Relaxed point defects in Y2MoO6 (C2/c)

Each is one defect in a periodic cell, named by the atoms that it adds and removes. Nearby atoms may have rearranged, and its site needn't be the most stable one. Unless it was free, the lattice is the bulk crystal's, which may come from another functional.

One interstitial Ag atom (AgMo8O48Y16, charge +3), loosely relaxed in HSE06:
73
Lattice="6.4956 5.5154 5.0863 -6.4956 5.5154 -5.0863 -3.3945 0 10.1542" pbc="T T T"
Y -4.203 4.337 -3.196
O -6.019 5.098 -2.143
O -3.291 6.074 -1.924
O -3.33 3.243 -1.288
O -1.573 7.788 -0.682
O -1.036 2.577 -0.565
Y -5.231 6.744 -0.608
O -1.375 5.1 0.043
Mo -2.677 3.934 0.252
O -6.811 5.671 0.376
O 0.693 8.764 0.642
O -4.076 4.917 0.658
Y -0.271 1.686 1.222
Y -0.515 6.94 1.291
O -4.21 7.692 1.264
Ag -0.618 10.094 1.287
O -2.263 3.081 1.789
Y -6.021 4.234 1.952
O -2.024 8.452 2.132
Mo 1.819 4.057 2.234
O 0.487 5.177 2.493
O -2.196 5.9 2.617
Mo -3.487 7.087 2.845
O -7.621 5.36 2.905
O 0.233 2.638 3.059
O -4.883 6.073 3.214
O 0.524 7.846 3.334
O 2.522 3.256 3.684
O -4.995 3.167 3.815
Y -1.268 4.058 3.845
Y -1.304 9.675 4.051
O 2.361 6.019 4.368
Y -6.895 6.833 4.421
O -3.183 7.926 4.417
O -2.703 2.594 4.614
O 5.046 5.017 4.579
Mo 0.933 7.005 4.821
O -3.01 5.115 5.146
O -0.359 5.829 5.103
Mo -4.309 3.926 5.313
O -8.501 5.899 5.502
Y 3.218 4.149 5.612
O -5.755 4.919 5.638
O -0.659 8.372 5.677
O -0.184 3.135 5.812
O 1.731 7.791 6.241
Y -2.092 1.214 6.327
Y -2.164 6.946 6.372
O -5.924 7.828 6.4
O -4.131 3.048 6.845
O 1.546 4.957 6.965
O 4.474 5.774 7.029
O -3.609 8.401 7.191
Mo 0.067 3.988 7.345
O -3.952 5.849 7.629
O -1.184 5.229 7.663
Mo -5.219 7.061 7.891
O -1.501 2.67 8.028
Y 2.787 6.806 8.185
O -1.11 8.007 8.463
Y -2.876 9.839 8.72
O 0.833 3.226 8.784
Y -3.001 4.076 8.807
O 0.764 6.008 9.441
O 3.453 5.316 9.706
Mo -0.673 6.943 9.799
O -2.138 5.995 10.098
Y 1.869 4.2 10.745
O -1.978 3.228 10.851
O -0.253 7.776 11.3
O -0.172 5.031 11.939
O 2.606 5.705 12.288
Y 0.975 6.767 13.261

One interstitial Ag atom (AgMo8O48Y16, charge +2, atomic moments summing to 0.9 μB), loosely relaxed in HSE06:
73
Lattice="6.4956 5.5154 5.0863 -6.4956 5.5154 -5.0863 -3.3945 0 10.1542" pbc="T T T"
Y -4.218 4.303 -3.169
O -5.922 5.199 -2.087
O -3.228 6.057 -1.898
O -3.328 3.232 -1.259
O -1.545 7.847 -0.696
Y -5.233 6.742 -0.619
O -1.032 2.581 -0.54
O -1.355 5.102 0.049
Mo -2.659 3.93 0.262
O -6.827 5.691 0.401
O -4.067 4.906 0.67
Y -0.345 1.533 1.224
Y -0.47 6.89 1.278
O -4.2 7.718 1.296
Ag -0.57 9.882 1.303
O -2.292 3.042 1.784
Y -6.054 4.225 1.948
O -1.974 8.388 2.126
Mo 1.799 3.984 2.227
O 0.493 5.14 2.479
O -2.204 5.853 2.607
Mo -3.487 7.053 2.838
O -7.648 5.341 2.917
O 0.209 2.604 3.019
O -4.905 6.063 3.209
O 0.575 7.864 3.297
O 2.49 3.234 3.714
O -5.007 3.188 3.83
Y -1.264 4.031 3.829
Y -1.289 9.77 4.011
O 2.346 6.033 4.39
Y -6.921 6.813 4.433
O -3.203 7.913 4.391
O -2.708 2.59 4.607
O 5.041 5.185 4.573
Mo 0.919 7.025 4.807
O -3.016 5.123 5.133
O -0.371 5.842 5.06
Mo -4.313 3.936 5.324
O -8.528 5.81 5.484
Y 3.276 4.195 5.609
O -0.666 8.393 5.614
O -5.751 4.928 5.675
O -0.186 3.116 5.796
Y -2.112 1.217 6.333
O 1.679 7.772 6.27
Y -2.15 6.964 6.355
O -5.916 7.801 6.405
O -4.084 3.066 6.855
O 1.538 4.943 6.957
O 4.418 5.685 7.132
O -3.599 8.411 7.167
Mo 0.072 3.97 7.333
O -1.194 5.187 7.599
O -3.907 5.861 7.646
Mo -5.191 7.06 7.896
O -1.505 2.635 8.031
Y 2.768 6.792 8.189
O -1.089 7.979 8.401
Y -2.921 9.848 8.739
O 0.793 3.241 8.815
Y -2.989 4.047 8.825
O 0.714 6.037 9.437
O 3.431 5.317 9.722
Mo -0.699 6.992 9.821
O -2.089 5.93 10.085
Y 1.854 4.203 10.747
O -2.536 8.57 10.702
O -1.967 3.139 10.847
O -0.162 7.76 11.332
O -0.184 4.962 11.965
O 2.598 5.708 12.26
Y 0.984 6.749 13.276

One interstitial Ag atom (AgMo8O48Y16, charge +1), relaxed in HSE06:
73
Lattice="6.4956 5.5154 5.0863 -6.4956 5.5154 -5.0863 -3.3945 0 10.1542" pbc="T T T"
Y -4.38 4.166 -3.199
O -5.971 5.238 -2.201
O -3.204 6.034 -1.94
O -3.341 3.233 -1.231
Y -5.118 6.672 -0.822
O -1.51 7.882 -0.703
O -1.061 2.568 -0.456
O -1.367 5.124 0.067
Mo -2.645 3.924 0.294
O -6.847 5.726 0.305
O -4.086 4.884 0.684
Y -0.456 1.161 1.245
Y -0.38 6.975 1.238
O -3.987 7.682 1.213
O -2.342 3.066 1.833
Ag -6.136 7.08 1.828
Y -6.121 4.117 1.912
O -1.838 8.426 2.104
Mo 1.796 3.917 2.207
O 0.512 5.1 2.454
O -2.056 5.877 2.648
Mo -3.298 7.106 2.826
O -7.654 5.358 2.909
O 0.21 2.54 2.963
O 0.701 7.88 3.185
O -4.735 6.157 3.307
O 2.507 3.203 3.704
O -4.96 3.305 3.789
Y -1.226 3.998 3.806
Y -1.308 9.867 3.804
O 2.38 6.036 4.401
O -3.125 8.021 4.355
O -2.709 2.606 4.626
Y -7.025 6.849 4.569
O 5.121 5.283 4.673
Mo 0.959 7.056 4.743
O -0.347 5.913 4.997
O -3.003 5.16 5.166
Mo -4.312 3.987 5.332
O -8.547 5.687 5.462
O -0.647 8.441 5.477
Y 3.547 4.217 5.672
O -5.772 4.917 5.703
O -0.184 3.426 5.807
Y -2.337 1.189 6.315
Y -2.13 7.047 6.317
O 1.643 7.763 6.261
O -5.873 7.763 6.382
O -4.073 3.062 6.851
O 1.581 5.027 7.005
O 4.28 5.693 7.214
O -3.606 8.418 7.18
Mo 0.082 4.195 7.402
O -1.256 5.315 7.612
O -3.898 5.859 7.664
Mo -5.162 7.057 7.897
O -1.548 2.641 8.016
Y 2.719 6.832 8.197
O -1.031 7.995 8.292
O 0.683 3.395 8.913
Y -3.018 4.003 8.865
Y -2.958 9.847 8.868
O 0.658 6.137 9.423
O 3.38 5.344 9.76
Mo -0.793 7.069 9.823
O -2.073 5.869 10.074
O -2.36 8.419 10.539
O -1.899 3.048 10.818
Y 1.813 4.22 10.77
O -0.11 7.716 11.357
O -0.187 4.909 11.977
O 2.513 5.681 12.309
Y 0.937 6.766 13.325

One interstitial Ag atom (AgMo8O48Y16, atomic moments summing to 0.9 μB), loosely relaxed in HSE06:
73
Lattice="6.4956 5.5154 5.0863 -6.4956 5.5154 -5.0863 -3.3945 0 10.1542" pbc="T T T"
Y -4.366 4.253 -3.131
O -6.002 5.326 -2.135
O -3.143 6.159 -2.047
O -3.3 3.271 -1.279
O -1.368 8.013 -0.85
Y -5.499 6.843 -0.628
O -1.009 2.56 -0.414
O -1.216 5.073 0.157
Ag -2.891 6.686 0.244
Mo -2.614 3.803 0.324
O -6.93 5.696 0.394
O -4.178 4.871 0.682
Y -0.437 1.164 1.265
Y -0.261 6.992 1.338
O -4.327 7.918 1.508
O -2.384 3.035 1.949
Y -6.045 4.238 1.901
O -1.881 8.399 2.04
Mo 1.791 3.948 2.291
O 0.535 5.17 2.523
O -2.195 5.907 2.716
O 0.135 2.621 2.942
O -7.66 5.305 2.941
Mo -3.494 7.1 2.936
O 0.675 7.948 3.242
O -4.903 6.109 3.294
O 2.424 3.236 3.829
Y -1.327 4.031 3.806
Y -1.299 9.821 3.808
O -5.014 3.273 3.876
O 2.395 6.115 4.415
O -3.158 7.987 4.425
Y -6.956 6.793 4.452
O -2.752 2.602 4.696
O 5.117 5.318 4.705
Mo 0.945 7.076 4.791
O -0.341 5.886 5.007
O -3.029 5.154 5.176
Mo -4.315 3.954 5.404
O -8.528 5.713 5.477
O -0.616 8.428 5.497
O -0.22 3.096 5.737
Y 3.51 4.317 5.734
O -5.757 4.915 5.766
O -5.731 7.752 6.245
O 1.629 7.74 6.319
Y -2.165 1.188 6.393
Y -2.035 6.995 6.367
O 1.508 4.977 6.937
O -4.055 3.093 6.953
O -3.515 8.433 7.127
O 4.273 5.701 7.245
Mo 0.115 3.942 7.303
O -1.164 5.131 7.552
O -3.788 5.868 7.651
Mo -5.048 7.096 7.775
O -1.505 2.589 8.061
Y 2.714 6.839 8.254
O -1.005 7.922 8.304
O 0.773 3.29 8.844
Y -2.967 4.026 8.93
Y -2.968 9.838 8.903
O 0.72 6.106 9.5
O 3.421 5.321 9.754
Mo -0.713 7.081 9.856
O -1.986 5.879 10.11
O -2.307 8.439 10.597
Y 1.852 4.258 10.758
O -1.841 3.086 10.903
O -0.048 7.761 11.387
O -0.145 4.883 12.083
O 2.569 5.698 12.321
Y 0.997 6.811 13.327

One interstitial Ag atom (AgMo8O48Y16, charge -1), loosely relaxed in HSE06:
73
Lattice="6.4956 5.5154 5.0863 -6.4956 5.5154 -5.0863 -3.3945 0 10.1542" pbc="T T T"
Y -4.359 4.208 -3.206
O -5.953 5.268 -2.171
O -3.221 6.029 -1.89
O -3.378 3.177 -1.176
Y -5.148 6.753 -0.668
O -1.552 7.882 -0.656
O -1.065 2.539 -0.433
O -1.364 5.098 0.042
Mo -2.634 3.902 0.307
O -6.731 5.679 0.353
O -4.051 4.893 0.693
Y -0.406 1.159 1.281
Y -0.44 6.959 1.255
O -4.11 7.684 1.287
O -2.329 3.049 1.854
Y -6.053 4.198 1.911
O -1.87 8.426 2.133
Mo 1.792 3.906 2.222
O 0.511 5.103 2.463
O -2.128 5.878 2.577
O -7.623 5.338 2.901
Mo -3.424 7.071 2.855
O 0.239 2.556 2.967
O 0.663 7.861 3.201
O -4.893 6.159 3.261
O -4.855 3.448 3.654
O 2.509 3.223 3.756
Y -1.246 4.018 3.821
Y -1.268 9.841 3.796
O -3.192 7.993 4.39
O 2.372 6.018 4.452
Y -6.94 6.809 4.479
O -2.591 2.554 4.617
O 5.117 5.235 4.715
Mo 0.938 7.057 4.765
O -0.301 5.847 5.026
O -2.882 5.245 5.055
Mo -4.37 4.2 5.257
O -8.557 5.714 5.432
O -0.617 8.407 5.466
O -5.945 5.005 5.648
Y 3.531 4.154 5.723
O -0.15 3.081 5.828
Y -1.886 1.191 6.338
Y -2.126 7.024 6.325
O 1.652 7.749 6.28
O -5.885 7.773 6.396
O -4.076 3.518 6.943
O 1.559 4.897 6.977
O 4.295 5.692 7.219
O -3.588 8.464 7.185
Mo 0.081 3.988 7.355
O -1.217 5.174 7.532
O -3.878 5.961 7.668
Mo -5.201 7.082 7.923
O -1.52 2.61 8.039
Y 2.756 6.85 8.168
O -1.048 8.019 8.269
O 0.736 3.29 8.892
Y -3.011 4.026 8.852
Y -2.934 9.869 8.861
O 0.591 6.144 9.404
O 3.456 5.313 9.787
Mo -0.915 7.123 9.828
O -2.189 5.876 10.057
O -2.43 8.448 10.553
O -1.894 3.067 10.829
Y 1.862 4.163 10.757
Ag 1.933 7.148 10.896
O -0.266 7.646 11.499
O -0.142 4.866 12.019
O 2.612 5.738 12.37
Y 0.866 6.681 13.477
